Relaxed structures from a DFT study of Si on Hf's site next to interstitial H in HfO2 (Pca21)

They can include metastable forms, forms that only their symmetry keeps from distorting, and reference structures, such as a clean host or a free molecule. Many lattices were held, and may come from another functional. Learned potentials proposed many of the starting structures, and made any amorphous part.

A supercell with the defect (1 H, 31 Hf, 64 O and 1 Si atoms, charge -1), relaxed in r2SCAN:
97
Lattice="10.4922 0 0 0 5.0301 10.1176 5.2461 -10.0602 0" pbc="T T T"
Hf 10.683 -8.874 0.02
Hf 8.043 -6.177 0.024
Hf 5.41 -3.867 0
Hf 8.019 -1.161 0.022
Hf 2.86 -1.1 0.014
Si 10.919 -3.147 0.085
O 1.404 -0.185 1.246
O 6.577 -5.252 1.255
O 4.019 -4.834 1.267
O 6.646 -0.211 1.278
O 4.037 0.17 1.273
O 9.261 0.222 1.255
O 11.958 -5.307 1.36
O 9.112 -4.894 1.352
O 11.187 -2.805 1.686
O 5.945 -7.909 1.821
O 8.596 -7.263 1.811
O 5.95 -2.875 1.824
O 3.318 -2.179 1.816
O 8.555 -2.134 1.849
O 11.18 -7.91 1.853
O 13.842 -7.21 1.863
Hf 5.069 -6.209 2.527
Hf 10.309 -6.139 2.485
Hf 7.707 -3.891 2.509
Hf 12.952 -3.914 2.523
Hf 5.08 -1.196 2.543
Hf 10.282 -1.108 2.534
Hf 2.452 1.173 2.537
Hf 7.676 1.193 2.529
O 6.482 -5.232 3.789
O 11.696 -5.207 3.832
O 3.838 -4.837 3.791
O 9.102 -4.814 3.841
O 1.205 -0.186 3.769
O 6.458 -0.194 3.8
O 3.835 0.181 3.799
O 9.09 0.213 3.778
O 12.385 -2.852 4.3
O 4.541 -2.175 4.349
O 9.801 -2.154 4.31
O 9.796 -7.194 4.351
O 15.052 -7.163 4.395
O 7.166 -2.867 4.363
O 1.928 2.163 4.354
O 7.182 2.153 4.384
Hf 5.435 -3.86 5.05
Hf 2.781 -1.186 5.045
Hf 8.066 -6.215 5.072
Hf 13.281 -6.199 5.081
Hf 10.652 -3.842 5.089
Hf 8.05 -1.177 5.055
Hf 5.409 1.174 5.057
Hf 10.66 1.177 5.057
O 11.883 -0.166 6.246
O 6.647 -5.228 6.318
O 11.904 -5.218 6.345
O 9.279 -4.861 6.345
O 14.523 -4.829 6.313
O 6.638 -0.219 6.321
O 4.009 0.187 6.325
O 9.27 0.208 6.285
O 8.6 -2.21 6.808
O 5.94 -2.876 6.886
O 11.196 -2.865 6.9
O 3.318 -2.176 6.855
O 0.695 2.152 6.921
O 5.93 2.157 6.874
O 3.312 2.852 6.909
O 8.578 2.88 6.931
Hf 10.321 -6.215 7.594
Hf 15.588 -6.171 7.558
Hf 7.706 -3.844 7.582
Hf 12.941 -3.85 7.615
Hf 5.067 -1.168 7.594
Hf 10.321 -1.137 7.64
Hf 2.432 1.092 7.579
Hf 7.692 1.143 7.581
O 11.95 -0.445 8.682
O 8.907 -0.009 8.706
O 6.498 -5.227 8.84
O 14.352 -4.858 8.839
O 11.713 -5.247 8.865
O 9.113 -4.8 8.858
O 6.405 -0.174 8.854
O 3.875 0.255 8.87
O 7.168 -2.863 9.392
O 4.535 -2.162 9.395
O 9.826 -2.168 9.435
O 7.209 2.154 9.423
O 4.545 2.888 9.422
O 12.468 -2.954 9.491
O 1.891 2.181 9.47
O 9.902 2.981 9.532
H 10.495 0.591 9.881
Hf 5.425 -3.847 10.101
Hf 13.257 -1.145 10.115

A supercell with the defect (1 H, 31 Hf, 64 O and 1 Si atoms, charge -1), relaxed in HSE06:
97
Lattice="10.4922 0 0 0 5.0301 10.1176 5.2461 -10.0602 0" pbc="T T T"
Hf 10.683 -8.872 0.027
Hf 8.042 -6.182 0.032
Hf 13.251 -6.175 -0.001
Hf 5.407 -3.865 0.005
Hf 8.019 -1.164 0.03
Hf 2.862 -1.103 0.027
Si 10.919 -3.139 0.082
O 1.418 -0.171 1.249
O 6.581 -5.243 1.256
O 4.024 -4.842 1.269
O 6.66 -0.2 1.282
O 4.052 0.154 1.276
O 9.273 0.211 1.258
O 11.965 -5.3 1.367
O 9.11 -4.911 1.364
O 11.195 -2.788 1.675
O 5.952 -7.897 1.809
O 11.189 -7.901 1.842
O 8.606 -7.28 1.796
O 13.849 -7.22 1.848
O 5.958 -2.865 1.812
O 3.327 -2.19 1.807
O 8.561 -2.144 1.838
Hf 5.066 -6.212 2.53
Hf 10.31 -6.144 2.492
Hf 7.707 -3.892 2.513
Hf 12.953 -3.914 2.53
Hf 10.279 -1.111 2.543
Hf 2.451 1.177 2.546
Hf 7.677 1.199 2.535
Hf 5.082 -1.202 2.55
O 6.469 -5.22 3.791
O 11.684 -5.197 3.835
O 3.825 -4.849 3.794
O 9.09 -4.824 3.849
O 1.189 -0.173 3.772
O 6.444 -0.183 3.803
O 3.821 0.169 3.802
O 9.076 0.2 3.781
O 7.165 -7.885 4.342
O 9.787 -7.205 4.34
O 12.376 -2.842 4.289
O 4.534 -2.187 4.338
O 9.792 -2.165 4.303
O 15.043 -7.175 4.38
O 7.158 -2.857 4.351
O 7.174 2.164 4.372
Hf 8.068 -6.22 5.08
Hf 13.283 -6.205 5.09
Hf 5.438 -3.856 5.056
Hf 10.651 -3.84 5.095
Hf 2.781 -1.193 5.05
Hf 8.049 -1.183 5.063
Hf 5.409 1.178 5.063
Hf 10.66 1.18 5.066
O 11.901 -0.152 6.244
O 6.659 -5.218 6.323
O 11.917 -5.208 6.348
O 9.291 -4.872 6.35
O 14.538 -4.841 6.314
O 6.651 -0.208 6.323
O 4.022 0.177 6.33
O 9.285 0.194 6.29
O 3.326 -2.185 6.845
O 8.605 -2.222 6.799
O 5.949 -2.866 6.874
O 11.204 -2.855 6.888
O 0.705 2.162 6.91
O 5.941 2.168 6.862
O 3.323 2.842 6.895
O 8.59 2.868 6.919
Hf 10.323 -6.219 7.602
Hf 15.59 -6.171 7.563
Hf 7.706 -3.841 7.591
Hf 12.939 -3.846 7.622
Hf 5.069 -1.173 7.601
Hf 10.321 -1.144 7.649
Hf 2.436 1.091 7.581
Hf 7.692 1.144 7.589
O 11.943 -0.436 8.682
O 8.896 -0.024 8.706
O 6.485 -5.214 8.844
O 14.338 -4.865 8.84
O 11.702 -5.238 8.868
O 9.101 -4.811 8.864
O 6.393 -0.161 8.853
O 3.866 0.246 8.875
O 7.157 -2.852 9.381
O 4.526 -2.171 9.384
O 9.819 -2.18 9.422
O 7.203 2.164 9.411
O 4.537 2.879 9.411
O 12.456 -2.945 9.479
O 1.885 2.192 9.46
O 9.898 2.979 9.522
H 10.483 0.595 9.892
Hf 5.424 -3.843 10.108

A supercell with the defect (1 H, 31 Hf, 64 O and 1 Si atoms, charge -1), relaxed in PBEsol:
97
Lattice="10.4922 0 0 0 5.0301 10.1176 5.2461 -10.0602 0" pbc="T T T"
Hf 10.684 -8.873 0.016
Hf 8.041 -6.178 0.021
Hf 8.02 -1.16 0.021
Hf 2.859 -1.1 0.012
Si 10.917 -3.165 0.091
O 6.578 -5.251 1.261
O 4.02 -4.831 1.272
O 1.401 -0.186 1.251
O 6.644 -0.211 1.283
O 4.036 0.173 1.276
O 9.257 0.228 1.26
O 11.956 -5.3 1.359
O 9.114 -4.891 1.351
O 11.193 -2.803 1.7
O 5.946 -7.909 1.817
O 11.181 -7.907 1.849
O 8.599 -7.262 1.808
O 5.952 -2.874 1.822
O 3.321 -2.177 1.813
O 8.557 -2.132 1.846
O 13.841 -7.206 1.862
Hf 5.068 -6.208 2.526
Hf 10.308 -6.138 2.485
Hf 7.705 -3.891 2.508
Hf 12.954 -3.912 2.525
Hf 5.078 -1.194 2.54
Hf 10.281 -1.103 2.531
Hf 2.451 1.172 2.535
Hf 7.674 1.193 2.526
O 6.484 -5.233 3.794
O 11.699 -5.209 3.836
O 3.841 -4.835 3.797
O 9.104 -4.813 3.843
O 1.208 -0.188 3.775
O 6.46 -0.195 3.804
O 3.837 0.184 3.803
O 9.092 0.216 3.783
O 9.796 -7.192 4.347
O 12.387 -2.855 4.303
O 4.542 -2.173 4.346
O 9.801 -2.152 4.309
O 15.052 -7.161 4.392
O 7.167 -2.869 4.361
O 1.928 2.162 4.35
O 7.182 2.152 4.382
Hf 5.436 -3.861 5.049
Hf 2.783 -1.185 5.043
Hf 8.067 -6.215 5.07
Hf 13.283 -6.199 5.08
Hf 10.654 -3.841 5.088
Hf 8.052 -1.176 5.052
Hf 5.41 1.174 5.055
Hf 10.661 1.177 5.054
O 6.646 -5.229 6.323
O 11.902 -5.22 6.349
O 9.277 -4.859 6.347
O 14.521 -4.826 6.32
O 6.637 -0.221 6.325
O 11.88 -0.169 6.251
O 4.008 0.189 6.329
O 9.269 0.21 6.289
O 8.6 -2.208 6.805
O 5.94 -2.877 6.884
O 11.195 -2.867 6.9
O 3.319 -2.173 6.854
O 0.696 2.151 6.916
O 5.93 2.154 6.872
O 3.313 2.853 6.905
O 8.579 2.881 6.928
Hf 10.32 -6.214 7.591
Hf 15.588 -6.172 7.558
Hf 12.94 -3.85 7.614
Hf 7.705 -3.845 7.579
Hf 5.066 -1.168 7.592
Hf 10.319 -1.136 7.634
Hf 2.43 1.091 7.578
Hf 7.691 1.142 7.578
O 11.946 -0.443 8.688
O 8.911 -0.006 8.71
O 6.5 -5.228 8.845
O 14.352 -4.856 8.844
O 11.714 -5.247 8.869
O 9.115 -4.799 8.861
O 6.408 -0.177 8.859
O 3.877 0.254 8.875
O 7.168 -2.866 9.39
O 4.535 -2.161 9.394
O 9.824 -2.166 9.431
O 7.208 2.154 9.419
O 4.545 2.89 9.419
O 12.468 -2.953 9.488
O 1.898 2.178 9.465
O 9.9 2.983 9.531
H 10.479 0.556 9.874
Hf 5.426 -3.849 10.098
Hf 13.261 -1.142 10.113
Hf 5.413 1.165 10.116

A supercell with the defect (1 H, 31 Hf, 64 O and 1 Si atoms, charge -1), relaxed in RPBE:
97
Lattice="10.4922 0 0 0 5.0301 10.1176 5.2461 -10.0602 0" pbc="T T T"
Hf 10.685 -8.874 0.007
Hf 8.047 -6.166 0.011
Hf 8.021 -1.162 0.014
Hf 2.854 -1.1 0.001
Si 10.914 -3.188 0.102
O 1.386 -0.202 1.242
O 9.243 0.243 1.249
O 6.574 -5.262 1.254
O 11.941 -5.295 1.333
O 9.125 -4.853 1.321
O 4.013 -4.818 1.263
O 6.626 -0.225 1.271
O 4.018 0.196 1.266
O 11.166 -2.833 1.717
O 5.929 -7.926 1.84
O 8.578 -7.225 1.839
O 5.934 -2.89 1.844
O 3.301 -2.156 1.835
O 11.165 -7.917 1.868
O 13.825 -7.184 1.892
O 8.538 -2.109 1.872
Hf 5.074 -6.204 2.524
Hf 10.31 -6.125 2.469
Hf 7.71 -3.887 2.502
Hf 12.956 -3.911 2.514
Hf 5.076 -1.189 2.532
Hf 10.284 -1.1 2.521
Hf 2.454 1.174 2.526
Hf 7.673 1.191 2.519
O 6.502 -5.246 3.787
O 11.715 -5.222 3.82
O 3.858 -4.817 3.789
O 9.121 -4.798 3.825
O 1.227 -0.202 3.765
O 6.477 -0.208 3.793
O 3.853 0.201 3.792
O 9.109 0.234 3.771
O 12.402 -2.869 4.32
O 9.818 -2.136 4.326
O 9.815 -7.171 4.37
O 15.072 -7.14 4.419
O 7.184 -2.886 4.385
O 4.559 -2.154 4.367
O 1.945 2.144 4.373
O 7.2 2.134 4.404
Hf 5.435 -3.863 5.045
Hf 2.784 -1.18 5.036
Hf 8.052 -1.172 5.043
Hf 5.41 1.174 5.049
Hf 10.662 1.175 5.046
Hf 8.068 -6.211 5.061
Hf 13.283 -6.196 5.071
Hf 10.657 -3.842 5.081
O 11.861 -0.187 6.246
O 6.632 -5.244 6.314
O 11.888 -5.233 6.337
O 9.263 -4.846 6.334
O 14.506 -4.814 6.314
O 6.622 -0.236 6.316
O 3.991 0.204 6.319
O 9.252 0.226 6.278
O 8.589 -2.191 6.824
O 5.925 -2.893 6.909
O 11.181 -2.885 6.922
O 3.307 -2.161 6.868
O 5.912 2.137 6.895
O 11.169 2.129 6.939
O 3.292 2.872 6.931
O 8.561 2.898 6.95
Hf 10.318 -6.212 7.583
Hf 15.587 -6.178 7.554
Hf 12.943 -3.854 7.607
Hf 7.706 -3.845 7.572
Hf 5.064 -1.163 7.586
Hf 10.321 -1.129 7.628
Hf 2.426 1.092 7.577
Hf 7.693 1.142 7.571
O 11.959 -0.459 8.681
O 8.931 0.019 8.708
O 6.514 -5.247 8.836
O 14.37 -4.851 8.837
O 9.129 -4.786 8.849
O 11.729 -5.262 8.857
O 6.424 -0.193 8.853
O 3.889 0.268 8.864
O 7.189 -2.882 9.414
O 4.551 -2.146 9.414
O 7.221 2.136 9.442
O 4.559 2.904 9.44
O 12.491 -2.972 9.512
O 9.841 -2.146 9.455
O 1.906 2.154 9.497
O 9.905 2.971 9.552
H 10.502 0.559 9.829
Hf 5.428 -3.85 10.09
Hf 13.263 -1.143 10.112
Hf 5.418 1.164 10.11
